Relaxed structures: Zr5P2S4

One point defect at a time was put into Zr5P2S4: S vacancy (6-fold site); Zr vacancy (site 2 of 3); Zr vacancy (site 3 of 3). The perfect cell has 33 atoms. Its lattice was held, and the atoms relaxed.

Zr5P2S4 (R-3m), relaxed in r2SCAN+D3(BJ)-ATM:
{"group": "R-3m", "cell": {"a": 3.62, "c": 56.221}, "sites": [["P", "6c", 0, 0, 0.2532], ["S", "6c", 0, 0, 0.1376], ["S", "6c", 0, 0, 0.3595], ["Zr", "3b", 0, 0, 0.5], ["Zr", "6c", 0, 0, 0.0523], ["Zr", "6c", 0, 0, 0.4393]]}

A neutral S vacancy (6-fold site) in Zr5P2S4 (R-3m), 33-atom cell, relaxed in r2SCAN+D3(BJ):
32
Lattice="0 -6.2588 0 -5.4203 -3.1294 0 0 2.0863 -18.6741" pbc="T T T"
S -1.807 -5.216 -17.036
S -3.614 -2.086 -17.036
Zr 0 -4.265 -15.3
Zr -3.534 -4.126 -15.3
Zr -1.887 -0.997 -15.3
P -3.636 -6.246 -13.858
P -1.784 -3.116 -13.858
P 0 -0.026 -13.858
Zr -1.807 -5.216 -12.271
Zr -3.614 -2.086 -12.271
Zr 0 -2.086 -12.301
S -3.608 -4.169 -10.813
S 0 -4.179 -10.813
S -1.813 -1.04 -10.813
S -3.613 -6.259 -7.873
S -1.807 -3.129 -7.873
S 0 0 -7.873
Zr -1.807 -5.216 -6.398
Zr -3.613 -2.087 -6.398
Zr 0 -2.086 -6.397
P -3.614 -4.173 -4.835
P 0 -4.172 -4.836
P -1.807 -1.043 -4.835
Zr -3.614 -6.259 -3.381
Zr -1.806 -3.13 -3.381
Zr 0 0.002 -3.381
S -1.806 -5.216 -1.594
S -3.614 -2.086 -1.594
S 0 -2.087 -1.594
Zr -3.568 -6.233 -0.003
Zr -1.852 -3.103 -0.003
Zr 0 -0.052 -0.002

A neutral S vacancy (6-fold site) in Zr5P2S4 (R-3m), 33-atom cell, relaxed in rVV10:
32
Lattice="0 -6.3338 0 -5.4852 -3.1669 0 0 2.1113 -18.8596" pbc="T T T"
Zr -3.616 -4.199 -18.857
Zr -1.869 -1.032 -18.857
Zr 0 2.064 -18.857
S -1.828 -5.278 -17.193
S -3.657 -2.111 -17.193
Zr 0 -4.313 -15.429
Zr -3.578 -4.177 -15.429
Zr -1.907 -1.01 -15.429
P -3.68 -6.32 -13.97
P -1.805 -3.153 -13.97
P 0 -0.027 -13.97
Zr -1.828 -5.278 -12.371
Zr -3.657 -2.111 -12.371
Zr 0 -2.111 -12.395
S -3.65 -4.218 -10.894
S 0 -4.23 -10.894
S -1.835 -1.051 -10.894
S -3.656 -6.334 -7.979
S -1.829 -3.167 -7.979
S 0 -0.001 -7.979
Zr -1.828 -5.279 -6.487
Zr -3.657 -2.112 -6.487
Zr 0 -2.112 -6.486
P -3.657 -4.223 -4.91
P 0 -4.223 -4.91
P -1.828 -1.056 -4.91
Zr -3.658 -6.335 -3.438
Zr -1.827 -3.168 -3.438
Zr 0 0.002 -3.438
S -1.83 -5.279 -1.619
S -3.655 -2.112 -1.619
S 0 -2.11 -1.619

A neutral S vacancy (6-fold site) in Zr5P2S4 (R-3m), 33-atom cell, relaxed in r2SCAN+D3(BJ)-ATM:
32
Lattice="0 -6.2693 0 -5.4294 -3.1347 0 0 2.0898 -18.7404" pbc="T T T"
S -1.81 -5.224 -17.102
S -3.62 -2.09 -17.102
Zr 0 -4.273 -15.364
Zr -3.539 -4.133 -15.364
Zr -1.89 -0.998 -15.364
P -3.643 -6.256 -13.922
P -1.787 -3.121 -13.922
P 0 -0.026 -13.922
Zr 0 -2.09 -12.365
Zr -1.81 -5.224 -12.334
Zr -3.62 -2.09 -12.334
S -3.614 -4.176 -10.878
S 0 -4.186 -10.878
S -1.816 -1.041 -10.878
S -3.619 -6.269 -7.875
S -1.81 -3.134 -7.875
S 0 -0.001 -7.875
Zr -1.81 -5.225 -6.401
Zr -3.62 -2.09 -6.401
Zr 0 -2.09 -6.4
P -3.62 -4.18 -4.837
P 0 -4.18 -4.839
P -1.81 -1.045 -4.837
Zr -3.622 -6.271 -3.383
Zr -1.808 -3.136 -3.383
Zr 0 0.003 -3.383
S -1.809 -5.224 -1.596
S -3.621 -2.089 -1.596
S 0 -2.091 -1.596
Zr -3.573 -6.242 -0.004
Zr -1.857 -3.107 -0.004
Zr 0 -0.055 -0.004

A neutral Zr vacancy (site 2 of 3) in Zr5P2S4 (R-3m), 33-atom cell, relaxed in r2SCAN+D3(BJ):
32
Lattice="0 -6.2588 0 -5.4203 -3.1294 0 0 2.0863 -18.6741" pbc="T T T"
Zr -3.614 -4.173 -18.602
Zr 0 -4.172 -18.634
Zr -1.807 -1.043 -18.634
S -1.792 -5.224 -17.037
S -3.614 -2.069 -17.037
S -0.015 -2.095 -17.037
Zr 0 -4.172 -15.287
Zr -1.807 -1.043 -15.287
P -3.614 -6.181 -13.916
P -5.353 -3.168 -13.916
P -1.874 -3.168 -13.916
Zr -1.799 -5.22 -12.296
Zr -3.614 -2.077 -12.296
Zr -0.008 -2.091 -12.296
S -3.614 -4.172 -10.848
S 0 -4.172 -10.832
S -1.807 -1.043 -10.832
S -3.614 -6.258 -7.869
S -5.42 -3.13 -7.869
S -1.807 -3.13 -7.869
Zr -1.806 -5.216 -6.394
Zr -3.614 -2.085 -6.394
Zr 0 -2.087 -6.394
P -3.614 -4.172 -4.829
P 0 -4.173 -4.83
P -1.806 -1.043 -4.83
Zr -3.614 -6.259 -3.37
Zr -1.806 -3.129 -3.374
Zr 0 0 -3.374
S -5.409 -5.222 -1.598
S -1.818 -5.222 -1.598
S -3.614 -2.073 -1.598

A neutral Zr vacancy (site 2 of 3) in Zr5P2S4 (R-3m), 33-atom cell, relaxed in rVV10:
32
Lattice="0 -6.3338 0 -5.4852 -3.1669 0 0 2.1113 -18.8596" pbc="T T T"
Zr -5.484 -7.389 -18.814
Zr -3.657 -4.223 -18.778
Zr -1.83 -1.055 -18.814
S -1.814 -5.286 -17.192
S -3.657 -2.095 -17.191
S -0.015 -2.119 -17.192
Zr 0 -4.222 -15.412
Zr -1.828 -1.055 -15.412
P -3.657 -6.251 -14.034
P -5.414 -3.208 -14.034
P -1.899 -3.208 -14.034
Zr -1.82 -5.283 -12.397
Zr -3.657 -2.102 -12.397
Zr -0.008 -2.116 -12.397
S -3.657 -4.222 -10.932
S 0 -4.222 -10.917
S -1.828 -1.055 -10.917
S -3.657 -6.333 -7.974
S -5.484 -3.168 -7.974
S -1.829 -3.168 -7.974
Zr -1.828 -5.279 -6.481
Zr -3.657 -2.11 -6.481
Zr -0.001 -2.112 -6.481
P -3.657 -4.222 -4.902
P 0 -4.223 -4.903
P -1.828 -1.056 -4.903
Zr -3.657 -6.334 -3.425
Zr -1.828 -3.167 -3.429
Zr -0.001 0 -3.429
S -5.475 -5.285 -1.62
S -1.839 -5.285 -1.62
S -3.657 -2.099 -1.621

A neutral Zr vacancy (site 2 of 3) in Zr5P2S4 (R-3m), 33-atom cell, relaxed in r2SCAN+D3(BJ)-ATM:
32
Lattice="0 -6.2693 0 -5.4294 -3.1347 0 0 2.0898 -18.7404" pbc="T T T"
Zr -3.62 -4.18 -18.67
Zr 0 -4.179 -18.702
Zr -1.81 -1.045 -18.702
S -1.793 -5.234 -17.105
S -3.62 -2.071 -17.105
S -0.016 -2.099 -17.105
Zr 0 -4.179 -15.351
Zr -1.81 -1.045 -15.351
P -3.62 -6.194 -13.978
P -5.364 -3.172 -13.979
P -1.875 -3.172 -13.979
Zr -1.803 -5.228 -12.359
Zr -3.62 -2.082 -12.359
Zr -0.007 -2.094 -12.359
S -3.62 -4.179 -10.911
S 0 -4.179 -10.897
S -1.81 -1.045 -10.897
S -3.62 -6.269 -7.871
S -5.429 -3.135 -7.87
S -1.81 -3.135 -7.87
Zr -1.809 -5.225 -6.397
Zr -3.62 -2.089 -6.397
Zr 0 -2.09 -6.397
P -3.62 -4.179 -4.832
P 0 -4.18 -4.832
P -1.809 -1.045 -4.832
Zr -3.62 -6.27 -3.373
Zr -1.809 -3.134 -3.377
Zr 0 0 -3.377
S -5.418 -5.231 -1.599
S -1.821 -5.231 -1.599
S -3.62 -2.077 -1.6

A neutral Zr vacancy (site 3 of 3) in Zr5P2S4 (R-3m), 33-atom cell, relaxed in r2SCAN+D3(BJ):
32
Lattice="0 -6.2588 0 -5.4203 -3.1294 0 0 2.0863 -18.6741" pbc="T T T"
S -1.807 -5.216 -17.047
S -3.614 -2.086 -17.047
S 0 -2.086 -17.038
Zr -3.607 -4.169 -15.296
Zr 0 -4.18 -15.295
Zr -1.813 -1.039 -15.296
P -3.652 -6.236 -13.814
P -1.768 -3.107 -13.814
P 0 -0.044 -13.814
Zr -1.807 -5.216 -12.029
Zr -3.614 -2.086 -12.029
S -3.641 -4.188 -10.83
S 0 -4.14 -10.83
S -1.779 -1.059 -10.83
S -3.613 -6.259 -7.905
S -1.807 -3.13 -7.905
S 0 0.001 -7.905
Zr -1.807 -5.216 -6.443
Zr -3.613 -2.087 -6.443
Zr 0 -2.086 -6.443
P -3.614 -4.173 -4.874
P 0 -4.172 -4.872
P -1.807 -1.043 -4.874
Zr -3.612 -6.258 -3.413
Zr -1.808 -3.129 -3.413
Zr 0 -0.002 -3.413
S -1.808 -5.216 -1.645
S -3.612 -2.087 -1.645
S 0 -2.085 -1.645
Zr -3.621 -6.263 -0.012
Zr 0 -6.249 -0.013
Zr -1.799 -3.134 -0.012

A neutral Zr vacancy (site 3 of 3) in Zr5P2S4 (R-3m), 33-atom cell, relaxed in rVV10:
32
Lattice="0 -6.3338 0 -5.4852 -3.1669 0 0 2.1113 -18.8596" pbc="T T T"
S -1.828 -5.278 -17.201
S -3.657 -2.111 -17.201
S 0 -2.111 -17.199
Zr -3.65 -4.218 -15.422
Zr 0 -4.231 -15.422
Zr -1.835 -1.052 -15.422
P -3.695 -6.311 -13.925
P -1.79 -3.145 -13.925
P 0 -0.044 -13.924
Zr -1.828 -5.278 -12.123
Zr -3.657 -2.111 -12.123
S -3.685 -4.239 -10.911
S 0 -4.189 -10.911
S -1.8 -1.072 -10.911
S -3.656 -6.334 -8.011
S -1.829 -3.167 -8.011
S 0 0 -8.011
Zr -1.828 -5.278 -6.531
Zr -3.657 -2.111 -6.531
Zr 0 -2.112 -6.53
P -3.657 -4.223 -4.948
P 0 -4.222 -4.948
P -1.828 -1.056 -4.948
Zr -3.657 -6.334 -3.47
Zr -1.829 -3.167 -3.47
Zr 0 0 -3.47
S -1.828 -5.278 -1.671
S -3.657 -2.111 -1.671
S 0 -2.112 -1.671
Zr -3.658 -6.334 -0.011
Zr -1.827 -3.167 -0.011
Zr 0 0.001 -0.011

A neutral Zr vacancy (site 3 of 3) in Zr5P2S4 (R-3m), 33-atom cell, relaxed in r2SCAN+D3(BJ)-ATM:
32
Lattice="0 -6.2693 0 -5.4294 -3.1347 0 0 2.0898 -18.7404" pbc="T T T"
S -1.81 -5.224 -17.113
S -3.62 -2.09 -17.113
S 0 -2.09 -17.109
Zr -3.616 -4.177 -15.361
Zr 0 -4.185 -15.361
Zr -1.814 -1.042 -15.361
P -3.653 -6.25 -13.882
P -1.776 -3.115 -13.882
P 0 -0.039 -13.881
Zr -1.81 -5.224 -12.087
Zr -3.62 -2.09 -12.087
S -3.643 -4.193 -10.889
S 0 -4.152 -10.889
S -1.786 -1.058 -10.889
S -3.619 -6.269 -7.909
S -1.81 -3.135 -7.909
S 0 0 -7.909
Zr -1.81 -5.224 -6.447
Zr -3.62 -2.09 -6.447
Zr 0 -2.09 -6.447
P -3.62 -4.18 -4.877
P 0 -4.179 -4.877
P -1.81 -1.045 -4.877
Zr -3.619 -6.269 -3.417
Zr -1.81 -3.135 -3.417
Zr 0 0 -3.417
S -1.811 -5.225 -1.647
S -3.619 -2.09 -1.647
S 0 -2.089 -1.647
Zr -3.627 -6.274 -0.014
Zr 0 -6.261 -0.014
Zr -1.802 -3.139 -0.014
